Relaxed point defects in Zn3TeSe2 (Cc)

Each is one defect in a periodic cell, named by the atoms that it adds and removes. Nearby atoms may have rearranged, and its site needn't be the most stable one. Unless it was free, the lattice is the bulk crystal's, which may come from another functional.

One Se vacancy (Se15Te8Zn24, charge +2), relaxed in r2SCAN+rVV10:
47
Lattice="-5.9021 6.1375 6.6801 -5.9021 -6.1375 6.6801 8.2771 6.1375 6.6813" pbc="T T T"
Zn -1.126 -1.003 3.311
Zn -1.066 2.99 3.343
Se -2.284 1.009 4.14
Se 1.227 3.048 4.261
Zn -2.062 1.512 6.442
Zn -5.759 3.207 6.635
Zn 1.323 3.154 6.749
Zn -2.256 5.032 6.843
Zn 4.888 4.97 6.808
Se 7.201 5.12 7.543
Te 0.134 0.989 7.598
Se -3.482 3.033 7.576
Se 3.634 3.021 7.563
Se 0.076 5.112 7.552
Zn 3.667 2.909 10.015
Zn -3.344 2.966 10.042
Zn 0.016 5.121 9.999
Zn 3.648 7.327 10.141
Zn 0.125 9.054 10.055
Zn -6.986 1.115 10.155
Zn 0.119 1.172 10.199
Zn -3.337 7.284 10.189
Zn -3.607 -1.004 10.66
Se -8.186 3.144 10.831
Te -1.081 -1.054 10.871
Te -8.19 -1.046 10.917
Se 2.452 0.993 10.872
Se -4.668 1.092 10.936
Se -1.077 3.134 10.916
Te -4.593 5.097 10.865
Te 2.513 5.087 10.861
Se -1.049 7.129 10.924
Se 2.43 9.269 10.883
Zn -7.816 2.726 13.13
Zn 2.364 0.984 13.302
Zn 1.956 4.97 13.316
Zn -4.709 1.001 13.419
Zn -1.08 3.147 13.376
Zn -4.528 4.98 13.438
Zn -1.186 7.157 13.384
Te -2.245 1.005 14.235
Se -2.242 5.118 14.235
Te -9.379 1.098 14.27
Se 1.237 2.941 14.256
Se -5.759 3.04 14.268
Te 1.309 7.226 14.251
Zn -2.365 5.114 16.678

One Se vacancy (Se15Te8Zn24, charge -2), relaxed in r2SCAN+rVV10:
47
Lattice="-5.9021 6.1375 6.6801 -5.9021 -6.1375 6.6801 8.2771 6.1375 6.6813" pbc="T T T"
Zn -1.194 -1.078 3.391
Zn 1.718 1.504 3.438
Zn -0.471 2.579 3.395
Se -2.292 0.938 4.271
Zn 1.496 3.553 6.12
Zn -2.273 -2.943 6.747
Zn -5.762 3.16 6.706
Zn -5.71 -1.177 6.849
Zn -2.356 0.871 6.765
Zn -2.178 4.956 6.768
Zn 4.924 5.014 6.758
Te 0.212 1.27 7.338
Se -3.443 2.971 7.544
Se 3.638 3.082 7.535
Se 7.22 5.134 7.571
Se 0.103 5.166 7.613
Se -3.475 -1.094 7.814
Zn 0.216 1.2 9.964
Zn -3.403 2.919 10.018
Zn 3.66 2.988 9.999
Zn -0.153 5.272 10.073
Zn 0.079 9.109 10.077
Zn -6.984 1.057 10.211
Zn 3.698 7.256 10.163
Zn -3.766 -1.357 10.789
Te -7.953 -1.311 10.841
Te -1.059 -0.941 10.829
Se 2.531 0.946 10.804
Se -4.646 1.024 10.933
Se -8.22 3.061 10.932
Se -1.069 3.112 10.863
Te -4.606 5.059 10.859
Te 2.396 5.113 10.913
Se -1.364 7.283 10.855
Se 2.449 9.24 10.901
Zn 2.414 1.023 13.275
Zn -0.996 3.17 13.343
Zn -1.193 7.214 13.306
Zn -4.778 1.073 13.384
Zn -4.597 5.076 13.465
Te -9.331 0.986 14.219
Te -2.258 1.056 14.231
Se 1.294 2.977 14.216
Se -2.234 5.127 14.206
Te 1.274 7.164 14.248
Se -5.822 3.1 14.269
Zn -2.198 5.029 16.675

One Se vacancy (Se15Te8Zn24, charge -1, atomic moments summing to 0.6 μB), relaxed in r2SCAN+rVV10:
47
Lattice="-5.9021 6.1375 6.6801 -5.9021 -6.1375 6.6801 8.2771 6.1375 6.6813" pbc="T T T"
Zn -1.204 -1.063 3.381
Zn -0.539 2.728 3.433
Zn 1.862 1.561 3.507
Se -2.24 0.994 4.259
Zn 1.438 3.392 6.154
Zn -2.274 -2.921 6.722
Zn -5.76 3.163 6.706
Zn -5.71 -1.159 6.84
Zn -2.344 0.901 6.755
Zn -2.201 4.977 6.839
Zn 4.914 5.008 6.762
Te 0.205 1.226 7.386
Se 3.613 3.058 7.481
Se 0.13 5.123 7.545
Se -3.444 2.975 7.566
Se 7.208 5.127 7.568
Se -3.47 -1.069 7.783
Zn 0.169 1.184 10.014
Zn -3.403 2.923 10.039
Zn 3.636 2.967 9.973
Zn -0.107 5.228 10.034
Zn 0.098 9.087 10.054
Zn -6.974 1.087 10.201
Zn 3.72 7.281 10.152
Zn -3.773 -1.426 10.625
Te -1.106 -1.002 10.833
Se 2.494 0.953 10.829
Se -1.326 7.247 10.827
Te -8.006 -1.241 10.895
Se -4.634 0.964 10.919
Se -8.234 3.074 10.912
Se -1.066 3.118 10.884
Te -4.615 5.111 10.865
Te 2.423 5.113 10.902
Se 2.45 9.243 10.9
Zn 2.402 1.012 13.3
Zn -1.177 7.186 13.283
Zn -4.769 1.065 13.368
Zn -0.973 3.172 13.375
Zn -4.587 5.05 13.474
Te -2.248 1.056 14.225
Se -5.828 3.081 14.248
Se -2.229 5.122 14.209
Te 1.276 7.169 14.244
Te -9.35 1.045 14.27
Se 1.333 2.99 14.271
Zn -2.242 5.05 16.673

One Te vacancy (Se16Te7Zn24, charge +2), relaxed in r2SCAN+rVV10:
47
Lattice="-5.9021 6.1375 6.6801 -5.9021 -6.1375 6.6801 8.2771 6.1375 6.6813" pbc="T T T"
Zn -1.223 -0.984 3.349
Zn -1.086 2.961 3.376
Se -2.289 1.024 4.231
Se 1.24 3.159 4.206
Zn -1.97 -2.545 6.526
Zn -5.78 3.158 6.633
Zn -2.367 0.992 6.692
Zn 1.34 3.194 6.707
Zn -1.984 4.542 6.656
Zn -5.786 -1.131 6.774
Zn 4.85 4.973 6.828
Te 0.112 1.041 7.535
Se -3.477 -1.035 7.575
Se -3.497 2.982 7.58
Se 3.634 3.004 7.567
Se 7.198 5.091 7.575
Se 0.109 5.152 7.576
Zn -3.501 -0.995 10.038
Zn -3.334 2.928 10.043
Zn 3.661 2.998 10.027
Zn -0.02 5.094 10.042
Zn 0.132 9.132 10.03
Zn 0.152 1.148 10.128
Zn -6.908 1.161 10.148
Zn 3.678 7.287 10.137
Zn -3.412 7.3 10.635
Te -4.623 5.068 10.818
Te -8.198 -0.989 10.9
Te -1.062 -1.03 10.908
Se -4.608 1.02 10.877
Se 2.494 1.014 10.887
Se -8.193 3.101 10.891
Se -1.07 3.101 10.922
Te 2.451 5.114 10.882
Se -1.064 7.161 10.874
Se 2.436 9.239 10.879
Zn 1.878 1.003 13.193
Zn -4.682 1.006 13.309
Zn -1.04 3.183 13.39
Zn -1.161 7.145 13.369
Zn -4.571 4.985 13.459
Te -2.246 1.041 14.232
Se -5.804 2.987 14.231
Se -2.265 5.125 14.228
Te 1.294 7.188 14.24
Se 1.291 3.038 14.273
Zn -2.393 5.085 16.682

One Te vacancy (Se16Te7Zn24, charge -2), relaxed in r2SCAN+rVV10:
47
Lattice="-5.9021 6.1375 6.6801 -5.9021 -6.1375 6.6801 8.2771 6.1375 6.6813" pbc="T T T"
Zn -0.983 2.943 3.324
Zn -1.166 -1.147 3.477
Se -2.253 0.987 4.225
Se 1.319 3.099 4.182
Zn -2.359 1.026 6.692
Zn 1.186 3.292 6.667
Zn -5.796 3.113 6.752
Zn 4.88 4.978 6.829
Zn -3.046 5.411 6.85
Zn -5.806 -1.234 6.863
Se -0.179 5.216 7.491
Se -3.478 -0.964 7.588
Te 0.143 1.051 7.556
Se -3.474 3.013 7.561
Se 3.565 3.045 7.565
Se 7.164 5.047 7.656
Zn -3.177 7.696 9.21
Zn -0.021 5.167 9.942
Zn -3.607 -0.952 10.045
Zn -3.435 3.034 10.036
Zn 0.205 9.109 9.992
Zn 3.739 2.926 10.061
Zn -7.031 1.147 10.201
Zn 0.213 1.131 10.184
Zn 3.688 7.262 10.183
Te -4.504 5.329 10.685
Se -1.125 7.201 10.789
Te -8.175 -1.094 10.934
Te -1.079 -1.041 10.899
Se -4.663 1.086 10.923
Se -1.06 3.11 10.886
Te 2.442 5.067 10.901
Se 2.484 9.266 10.924
Se 2.532 0.978 10.959
Se -8.227 3.037 11.173
Zn -4.517 5.051 13.308
Zn -1.253 7.179 13.275
Zn -4.797 1.017 13.407
Zn -0.852 3.087 13.364
Zn -11.065 0.549 13.513
Zn -8.327 2.896 13.974
Te -2.265 1.043 14.24
Se 1.492 2.764 14.22
Se -5.776 3.114 14.195
Se -2.199 5.056 14.159
Te 1.214 7.123 14.248
Zn -2.314 5.142 16.63

One Te vacancy (Se16Te7Zn24, charge -3, atomic moments summing to 0.5 μB), loosely relaxed in r2SCAN+rVV10:
47
Lattice="-5.9021 6.1375 6.6801 -5.9021 -6.1375 6.6801 8.2771 6.1375 6.6813" pbc="T T T"
Zn -1.177 -1.129 3.433
Zn -1.003 3.018 3.377
Se 1.347 3.01 4.117
Se -2.257 1.008 4.218
Zn 1.258 3.26 6.595
Zn -2.406 1.058 6.69
Zn -5.191 -5.359 6.763
Zn -5.781 3.161 6.773
Zn 4.895 4.963 6.825
Zn -5.782 -1.197 6.866
Zn -2.577 -3.309 7.241
Zn -3.096 5.604 7.181
Te 0.119 1.059 7.523
Se 3.595 3.015 7.545
Se -0.043 5.152 7.487
Se -3.462 -0.959 7.581
Se -3.466 3.067 7.562
Se 7.169 5.102 7.626
Zn -3.063 7.395 9.06
Zn 0.013 5.143 9.928
Zn -3.615 -1.014 10.035
Zn 3.756 2.913 10.032
Zn -3.474 3.009 10.02
Zn 0.196 9.082 9.969
Zn 0.167 1.142 10.144
Zn -7.035 1.117 10.217
Zn 3.691 7.273 10.176
Te -4.534 5.28 10.745
Se -1.086 7.164 10.807
Te -1.078 -1.055 10.886
Se -4.656 1.042 10.923
Se 2.488 0.994 10.88
Se -1.087 3.116 10.888
Te 2.472 5.059 10.901
Se 2.473 9.264 10.931
Te -8.198 -1.052 11.088
Se -8.218 3.052 11.125
Zn -1.209 7.153 13.276
Zn -4.757 0.997 13.416
Zn -0.882 3.14 13.374
Zn -4.562 5.005 13.358
Te -2.234 1.046 14.235
Se 1.423 2.865 14.248
Se -5.81 3.064 14.19
Se -2.221 5.078 14.19
Te 1.241 7.146 14.266
Zn -2.286 5.136 16.669

One Zn vacancy (Se16Te8Zn23, charge -2), relaxed in r2SCAN+rVV10:
47
Lattice="-5.9021 6.1375 6.6801 -5.9021 -6.1375 6.6801 8.2771 6.1375 6.6813" pbc="T T T"
Zn -1.263 -0.905 3.406
Se -2.232 1.151 4.201
Se 1.197 3.118 4.211
Zn -2.418 0.985 6.593
Zn 1.366 3.183 6.606
Zn -2.249 -2.959 6.692
Zn -5.776 3.187 6.705
Zn -2.247 5.004 6.682
Zn -5.824 -1.228 6.821
Zn 4.875 5.006 6.826
Te 0.086 1.067 7.544
Se 0.084 5.111 7.538
Se -3.475 -1.022 7.57
Se -3.461 3.023 7.555
Se 3.65 3.018 7.577
Se 7.19 5.144 7.583
Zn -3.448 2.967 10.018
Zn -0.001 5.114 9.997
Zn 0.16 9.098 10.036
Zn -3.578 -1.08 10.063
Zn 0.159 1.158 10.142
Zn 3.708 2.956 10.056
Zn -7.045 1.039 10.21
Zn 3.76 7.284 10.193
Zn -3.425 7.368 10.181
Te -8.055 -1.253 10.801
Te -1.071 -1.034 10.895
Se -4.651 1.013 10.888
Se 2.481 1.005 10.893
Se -8.164 3.12 10.903
Se -1.119 3.117 10.873
Te -4.635 5.117 10.889
Te 2.468 5.101 10.887
Se -1.075 7.149 10.892
Se 2.457 9.264 10.906
Zn -0.938 3.186 13.347
Zn -4.719 1.001 13.354
Zn 2.319 1.103 13.373
Zn -1.159 7.137 13.37
Zn -4.58 5.013 13.49
Te -9.351 1.035 14.236
Te -2.251 1.071 14.237
Se -5.819 3.023 14.238
Se -2.256 5.11 14.237
Se 1.247 3.017 14.322
Te 1.301 7.176 14.253
Zn -2.232 5.133 16.751

One interstitial Se atom (Se17Te8Zn24, charge -2), loosely relaxed in r2SCAN+rVV10:
49
Lattice="-5.9021 6.1375 6.6801 -5.9021 -6.1375 6.6801 8.2771 6.1375 6.6813" pbc="T T T"
Zn -1.166 -1.002 3.33
Se -2.15 1.173 3.924
Se 1.385 2.856 4.912
Zn -1.969 1.318 6.341
Zn -5.751 3.156 6.635
Zn -5.926 -5.053 6.714
Zn -2.146 -2.833 6.703
Zn -5.338 -1.001 6.829
Zn -2.231 5.049 6.825
Zn 4.962 4.954 6.849
Se -2.918 -0.638 7.198
Zn 1.63 3.112 7.209
Se -3.433 3.019 7.432
Se 0.092 5.037 7.648
Te 0.222 1.044 7.743
Se 3.932 2.959 7.794
Se -5.017 -2.311 8.744
Zn -7.156 -3.025 9.414
Zn -3.506 2.875 9.876
Zn -6.923 1.08 10.096
Zn 0.02 5.075 10.092
Zn 3.73 7.229 10.138
Zn 0.151 9.059 10.061
Zn 3.806 2.899 10.224
Zn 0.069 1.053 10.303
Zn -3.409 7.338 10.266
Zn -3.757 -1.27 10.434
Se -1.24 3.065 10.743
Te -8.181 -1.067 10.865
Se 2.46 0.962 10.913
Se -8.055 3.078 10.922
Te -4.607 5.042 10.888
Te 2.528 5.052 10.931
Se -1.042 7.102 10.935
Se 2.471 9.213 10.859
Te -1.154 -1.145 10.951
Se -4.644 0.973 10.954
Zn -1.422 3.018 13.166
Zn -4.826 0.927 13.403
Zn -1.11 7.069 13.388
Zn -4.612 5.005 13.508
Se 0.857 2.958 13.67
Te -2.372 0.893 14.233
Se -2.285 5.075 14.214
Te 1.374 7.141 14.187
Se 1.378 11.254 14.229
Te -9.287 1.105 14.269
Se -5.762 2.987 14.29
Zn -2.357 5.111 16.682

One interstitial Se atom (Se17Te8Zn24, charge -1, atomic moments summing to 0.7 μB), loosely relaxed in r2SCAN+rVV10:
49
Lattice="-5.9021 6.1375 6.6801 -5.9021 -6.1375 6.6801 8.2771 6.1375 6.6813" pbc="T T T"
Zn -1.154 -1.018 3.295
Se -2.178 1.109 3.977
Se 1.468 2.805 4.85
Zn -2.13 1.209 6.397
Zn -5.739 3.134 6.642
Zn -5.887 -5.099 6.677
Zn -2.169 -2.854 6.686
Zn -2.231 5.028 6.812
Zn 4.959 4.983 6.837
Zn -5.521 -1.169 6.877
Zn 1.548 3.191 7.2
Se -3.096 -0.741 7.301
Se -3.433 3.017 7.456
Te 0.172 1.043 7.647
Se 0.097 5.11 7.616
Se 3.877 2.986 7.727
Se -5.08 -2.393 9.019
Zn -7.287 -3.052 9.516
Zn -3.469 2.883 9.898
Zn 0.166 9.049 10.03
Zn -6.927 1.088 10.127
Zn 0.065 5.085 10.064
Zn 3.718 7.24 10.138
Zn 0.096 1.085 10.228
Zn 3.805 2.915 10.16
Zn -3.33 7.245 10.231
Zn -3.643 -1.175 10.462
Se -1.189 3.086 10.735
Te -1.083 -1.12 10.932
Te -8.225 -1.042 10.876
Se 2.457 0.993 10.883
Se -8.07 3.092 10.911
Te -4.604 5.029 10.865
Te 2.541 5.057 10.923
Se -0.996 7.096 10.932
Se 2.471 9.219 10.863
Se -4.633 0.996 10.959
Zn -1.328 3.118 13.147
Zn -4.754 0.996 13.402
Zn -1.098 7.091 13.387
Zn -4.589 5.003 13.471
Se 0.975 2.99 13.73
Te -2.291 0.975 14.219
Se -2.277 5.105 14.21
Te 1.38 7.12 14.217
Se 1.377 11.242 14.206
Te -9.281 1.086 14.256
Se -5.775 3.017 14.264
Zn -2.391 5.122 16.677

One interstitial Te atom (Se16Te9Zn24, charge -2), loosely relaxed in r2SCAN+rVV10:
49
Lattice="-5.9021 6.1375 6.6801 -5.9021 -6.1375 6.6801 8.2771 6.1375 6.6813" pbc="T T T"
Zn -1.197 -1.01 3.337
Se -2.212 1.154 3.918
Se 1.385 2.854 4.963
Zn -1.929 1.376 6.314
Zn -5.78 3.185 6.629
Zn -5.925 -5.037 6.722
Zn -2.163 -2.874 6.679
Zn -5.223 -0.83 6.717
Zn -2.215 4.978 6.787
Zn 4.962 4.966 6.868
Se -2.828 -0.622 7.137
Zn 1.655 3.114 7.258
Se -3.468 2.996 7.423
Se 0.08 5.016 7.648
Se 7.274 5.139 7.563
Te 0.221 1.065 7.77
Se 3.957 2.948 7.793
Te -5.04 -2.32 8.711
Zn -7.355 -3.065 9.331
Zn -3.567 2.893 9.865
Zn -6.93 1.044 10.084
Zn -0.034 5.074 10.085
Zn 3.674 7.224 10.134
Zn 0.123 9.054 10.053
Zn 3.794 2.872 10.218
Zn -3.447 7.358 10.241
Zn 0.032 1.087 10.324
Zn -3.719 -1.244 10.554
Se -1.309 3.078 10.726
Te -8.236 -1.082 10.837
Se 2.424 0.97 10.919
Se -8.068 3.052 10.905
Te 2.49 5.029 10.897
Te -4.646 5.067 10.887
Se -1.076 7.106 10.921
Se 2.437 9.217 10.855
Te -1.136 -1.13 10.972
Se -4.67 0.992 10.985
Zn -1.531 3.001 13.145
Zn -4.871 0.925 13.425
Zn -1.118 7.051 13.369
Zn -4.647 5.019 13.5
Se 0.754 2.914 13.598
Te -2.418 0.875 14.236
Te -9.251 1.026 14.233
Se -2.32 5.079 14.207
Te 1.363 7.162 14.167
Se -5.785 2.996 14.291
Zn -2.413 5.125 16.673

One interstitial Te atom (Se16Te9Zn24, charge -1, atomic moments summing to 0.7 μB), loosely relaxed in r2SCAN+rVV10:
49
Lattice="-5.9021 6.1375 6.6801 -5.9021 -6.1375 6.6801 8.2771 6.1375 6.6813" pbc="T T T"
Zn -1.19 -1.017 3.282
Se -2.364 0.985 4.077
Se 2.33 3.033 4.873
Zn -2.246 1.18 6.497
Zn -5.803 3.139 6.633
Zn -5.925 -5.106 6.705
Zn -2.239 4.977 6.752
Zn 4.887 4.961 6.795
Zn -5.687 -1.293 6.999
Zn 1.496 3.171 7.062
Se -3.192 -0.814 7.373
Se -3.504 3.031 7.463
Se 7.213 5.103 7.528
Te 0.126 1.08 7.556
Se 0.071 5.076 7.552
Se 3.852 2.982 7.789
Te -5.225 -2.623 9.336
Zn -7.653 -3.163 9.613
Zn -3.541 2.978 9.903
Zn -3.369 -0.881 9.951
Zn 0.086 5.042 10.012
Zn 0.149 9.078 10.032
Zn -6.927 1.064 10.089
Zn 0.175 1.237 10.152
Zn 3.873 2.94 10.198
Zn -3.272 7.222 10.151
Zn 3.558 7.175 10.153
Se -1.249 3.119 10.726
Te -8.342 -1.002 10.847
Te -0.915 -0.964 10.883
Se -4.622 1.019 10.885
Se 2.468 1.069 10.908
Se -8.019 3.083 10.943
Te -4.651 5.138 10.862
Se -0.916 7.052 10.886
Se 2.448 9.229 10.859
Te 2.493 4.984 11
Zn -1.45 3.106 13.141
Zn -4.793 0.959 13.338
Zn -1.146 7.122 13.348
Zn -8.055 3.236 13.393
Zn -4.646 5.009 13.461
Se 0.83 2.916 13.824
Te -2.368 0.936 14.226
Te -9.269 1.03 14.188
Se -2.341 5.132 14.195
Te 1.338 7.109 14.193
Se -5.777 2.998 14.253
Zn -2.499 5.169 16.665

Se in place of one Zn atom (Se17Te8Zn23, charge +2), relaxed in r2SCAN+rVV10:
48
Lattice="-5.9021 6.1375 6.6801 -5.9021 -6.1375 6.6801 8.2771 6.1375 6.6813" pbc="T T T"
Zn -1.165 -1.02 3.34
Zn -1.03 2.973 3.404
Se -2.235 1.015 4.211
Se 1.27 3.126 4.213
Zn -2.254 1.132 6.648
Zn -5.681 3.24 6.637
Zn -5.889 -5.18 6.675
Zn 1.348 3.183 6.679
Se -5.748 -1.203 6.841
Zn -2.221 5.01 6.819
Zn 4.882 4.96 6.803
Se -3.206 -0.948 7.584
Te 0.159 1.059 7.573
Se -3.444 3.031 7.567
Se 3.661 3 7.593
Se 0.108 5.105 7.579
Se 7.195 5.084 7.565
Zn -3.42 2.973 10.03
Zn -0.128 5.126 10.021
Zn 0.135 9.103 10.021
Zn -3.528 -1.007 10.08
Zn 3.734 2.88 10.054
Zn -3.432 7.281 10.144
Zn -6.924 1.094 10.21
Zn 0.129 1.142 10.163
Zn 3.759 7.412 10.176
Te 2.467 5.141 10.811
Te -8.186 -1.055 10.899
Te -1.066 -1.048 10.901
Se -4.612 1.017 10.899
Se 2.443 1.024 10.915
Se -8.155 3.099 10.867
Se -1.118 3.096 10.9
Te -4.624 5.095 10.9
Se -1.104 7.173 10.885
Se 2.439 9.284 10.891
Zn -8.06 3.131 13.326
Zn -1.216 3.156 13.324
Zn -1.306 7.099 13.301
Zn -4.743 0.993 13.362
Zn -4.608 4.977 13.488
Te -9.347 1.07 14.231
Se -5.8 2.998 14.247
Te 1.227 7.245 14.215
Te -2.275 0.975 14.279
Se 1.065 2.873 14.264
Se -2.299 5.108 14.253
Zn -2.37 5.154 16.704

Te in place of one Zn atom (Se16Te9Zn23, charge +2), relaxed in r2SCAN+rVV10:
48
Lattice="-5.9021 6.1375 6.6801 -5.9021 -6.1375 6.6801 8.2771 6.1375 6.6813" pbc="T T T"
Zn -1.153 -1.025 3.358
Zn -1.053 2.955 3.428
Se -2.248 0.996 4.226
Se 1.263 3.142 4.194
Zn -2.214 1.162 6.648
Zn -5.662 3.233 6.62
Zn -5.897 -5.202 6.675
Zn 1.356 3.206 6.661
Zn -2.25 5.031 6.816
Zn 4.916 4.958 6.826
Te -5.732 -1.281 6.911
Se -3.068 -0.918 7.63
Te 0.195 1.087 7.567
Se -3.439 3.036 7.565
Se 3.656 3.011 7.575
Se 0.074 5.099 7.556
Zn 3.737 2.886 10.031
Zn -3.428 2.974 10.027
Zn -0.157 5.124 9.993
Zn 0.138 9.106 10.017
Zn -3.491 -0.997 10.102
Zn -3.437 7.292 10.145
Zn -6.941 1.119 10.207
Zn 0.137 1.145 10.155
Zn 3.759 7.416 10.162
Te 2.447 5.141 10.756
Te -8.188 -1.044 10.893
Te -1.036 -1.045 10.929
Se -4.624 1.017 10.885
Se 2.45 1.033 10.915
Se -8.167 3.112 10.892
Se -1.125 3.092 10.887
Te -4.617 5.102 10.906
Se -1.106 7.177 10.875
Se 2.444 9.286 10.881
Zn -4.767 0.972 13.348
Zn -8.019 3.143 13.347
Zn -1.277 3.128 13.303
Zn -1.33 7.109 13.287
Zn -4.604 4.991 13.493
Te -9.355 1.1 14.23
Se -5.764 2.993 14.248
Se -2.292 5.106 14.247
Te 1.193 7.299 14.216
Te -2.311 0.948 14.269
Se 0.957 2.742 14.306
Se 1.321 11.198 14.264
Zn -2.369 5.161 16.699

Te in place of one Zn atom (Se16Te9Zn23, charge +1, atomic moments summing to 0.6 μB), relaxed in r2SCAN+rVV10:
48
Lattice="-5.9021 6.1375 6.6801 -5.9021 -6.1375 6.6801 8.2771 6.1375 6.6813" pbc="T T T"
Zn -1.183 -1.027 3.365
Zn -1.084 2.966 3.416
Se -2.272 1.005 4.244
Se 1.242 3.166 4.199
Te -5.452 -1.719 6.725
Zn -2.241 1.188 6.671
Zn -5.739 3.134 6.672
Zn 1.363 3.24 6.671
Zn -2.275 5.036 6.812
Zn 4.924 4.978 6.841
Se 3.66 3.019 7.534
Te 0.186 1.122 7.569
Se -3.466 3.058 7.575
Se 0.046 5.116 7.564
Se -3.017 -0.907 7.663
Zn 3.708 2.933 9.984
Zn -3.432 2.979 10.031
Zn -0.161 5.146 10.011
Zn 0.142 9.111 10.021
Zn -3.508 -0.967 10.105
Zn -6.962 1.144 10.112
Zn 0.14 1.158 10.162
Zn -3.449 7.314 10.158
Zn 3.73 7.415 10.154
Te 2.429 5.152 10.7
Te -8.189 -1.023 10.896
Te -1.04 -1.031 10.938
Se -4.65 1.038 10.891
Se 2.454 1.053 10.919
Se -8.193 3.114 10.902
Se -1.132 3.106 10.9
Te -4.632 5.116 10.909
Se -1.121 7.195 10.881
Se 2.438 9.297 10.902
Zn -4.767 0.971 13.347
Zn -1.288 3.165 13.33
Zn -1.195 7.138 13.33
Zn 2.349 0.922 13.374
Zn -7.995 3.155 13.364
Zn -4.603 5.027 13.501
Te -9.359 1.105 14.244
Te 1.274 7.165 14.193
Te -2.317 0.965 14.255
Se 0.924 2.708 14.328
Se -5.736 3.005 14.251
Se -2.298 5.154 14.254
Se 1.317 11.179 14.275
Zn -2.374 5.165 16.709

Zn in place of one Se atom (Se15Te8Zn25, charge +4), loosely relaxed in r2SCAN+rVV10:
48
Lattice="-5.9021 6.1375 6.6801 -5.9021 -6.1375 6.6801 8.2771 6.1375 6.6813" pbc="T T T"
Zn -0.934 -1.022 3.238
Se -2.27 1.068 4.191
Se 1.244 3.066 4.32
Zn -3.393 -1.009 4.568
Zn -2.05 1.552 6.544
Zn -5.72 3.215 6.677
Zn 1.318 3.13 6.803
Zn 4.903 4.966 6.828
Zn -2.251 5.033 6.909
Se 7.213 5.119 7.538
Te 0.132 0.979 7.639
Se 3.642 3.027 7.565
Se 0.087 5.108 7.567
Se -3.483 3.05 7.651
Zn -0.322 5.135 9.925
Zn -6.828 -2.952 9.97
Zn 3.581 2.808 9.958
Zn -6.841 0.869 10.121
Zn -3.341 2.96 10.104
Zn 3.583 7.445 10.102
Zn 0.1 9.071 10.082
Zn 0.102 1.168 10.223
Zn -3.349 7.315 10.221
Zn -3.57 -0.997 10.699
Se -8.153 3.071 10.832
Te -1.064 -1.049 10.908
Se 2.422 0.975 10.925
Te -4.534 5.109 10.942
Te 2.391 5.078 10.869
Se 2.391 9.305 10.938
Te -8.248 -1.076 10.981
Se -4.639 1.09 11.007
Se -1.074 3.119 10.981
Se -1.064 7.159 10.972
Zn -7.773 2.668 13.19
Zn 2.388 0.986 13.342
Zn -1.095 3.159 13.439
Zn 1.902 4.99 13.39
Zn -1.209 7.137 13.425
Zn -4.712 1.018 13.483
Zn -4.525 4.982 13.506
Te -2.24 0.992 14.256
Te -9.383 1.097 14.313
Se 1.235 2.931 14.275
Se -5.744 3.049 14.316
Se -2.242 5.116 14.275
Te 1.293 7.258 14.273
Zn -2.415 5.123 16.686

Zn in place of one Se atom (Se15Te8Zn25, charge -2), relaxed in r2SCAN+rVV10:
48
Lattice="-5.9021 6.1375 6.6801 -5.9021 -6.1375 6.6801 8.2771 6.1375 6.6813" pbc="T T T"
Zn -0.629 2.625 3.035
Zn -1.255 -1.059 3.406
Se -2.31 1.038 4.133
Zn 1.465 1.543 4.095
Zn 1.006 3.85 4.323
Zn 1.624 2.934 6.445
Zn -2.305 1.08 6.587
Zn -5.808 -5.159 6.665
Zn -5.756 3.186 6.705
Zn -2.267 -3.008 6.805
Zn -5.732 -1.133 6.784
Zn 4.855 4.98 6.83
Zn -2.199 5.142 6.805
Se -3.406 -0.915 7.483
Se -3.428 3.084 7.506
Se 0.145 5.038 7.544
Te 0.115 1.059 7.622
Se 7.184 5.121 7.591
Se 3.749 2.983 7.687
Zn -3.659 -0.686 9.934
Zn -3.353 3.134 9.952
Zn -0.077 5.264 9.995
Zn 3.682 2.933 10.127
Zn 3.644 7.29 10.147
Zn 0.052 9.055 10.115
Zn -6.968 1.116 10.196
Zn 0.139 1.097 10.21
Se -1.076 3.148 10.841
Te -7.999 -1.194 10.87
Te -1.162 -1.029 10.915
Se 2.507 0.924 10.889
Se -4.637 1.326 10.914
Te 2.422 5.11 10.864
Se -1.281 7.189 10.902
Se 2.424 9.265 10.912
Se -8.211 3.069 11
Te -4.691 5.112 10.967
Zn -1.092 3.193 13.287
Zn -1.135 7.139 13.319
Zn -4.762 0.964 13.374
Zn -4.645 4.963 13.568
Se 1.24 3.006 14.024
Te -2.267 1.058 14.218
Se -2.269 5.117 14.243
Se -5.836 2.976 14.319
Te 1.322 7.172 14.258
Te -9.377 1.064 14.472
Zn -2.224 5.064 16.713

Zn in place of one Se atom (Se15Te8Zn25, charge -4), loosely relaxed in r2SCAN+rVV10:
48
Lattice="-5.9021 6.1375 6.6801 -5.9021 -6.1375 6.6801 8.2771 6.1375 6.6813" pbc="T T T"
Zn -0.7 2.849 3.346
Zn -1.097 -0.951 3.409
Zn 1.566 2.084 4.034
Se -2.331 1.049 4.157
Zn 1.499 3.056 6.362
Zn -2.331 1.084 6.618
Zn -5.824 -5.094 6.681
Zn -5.743 3.185 6.717
Zn -5.712 -1.198 6.812
Zn -2.25 5.032 6.771
Zn 4.872 4.974 6.817
Se -3.354 -1.001 7.386
Te 0.1 1.103 7.613
Se -3.473 3.029 7.606
Se 3.719 2.997 7.645
Se 7.206 5.147 7.58
Se 0.043 5.07 7.666
Zn -3.197 -2.174 9.63
Zn 3.797 2.984 10.072
Zn -0.112 5.201 10.08
Zn 0.114 9.079 10.122
Zn -6.915 1.029 10.21
Zn 0.108 1.211 10.193
Zn -3.671 3.014 10.216
Zn 3.639 7.253 10.161
Te -8.255 -1.133 10.825
Te -1.042 -0.987 10.919
Se -4.625 0.854 10.948
Se 2.456 1.093 10.893
Se -8.065 3.094 10.861
Se -1.196 3.138 10.909
Te 2.431 5.061 10.884
Te -4.537 5.409 10.854
Se -1.151 7.184 10.92
Se 2.446 9.255 10.916
Zn -5.031 -1.748 11.133
Zn -8.122 3.088 13.311
Zn -1.073 3.195 13.347
Zn -1.124 7.15 13.327
Zn -4.834 0.939 13.386
Zn -4.671 5.036 13.415
Te -2.296 1.039 14.233
Se 1.225 3.015 14.172
Se -2.316 5.143 14.233
Te -9.33 1.037 14.321
Se -5.814 3.029 14.274
Te 1.348 7.143 14.259
Zn -2.421 5.179 16.713
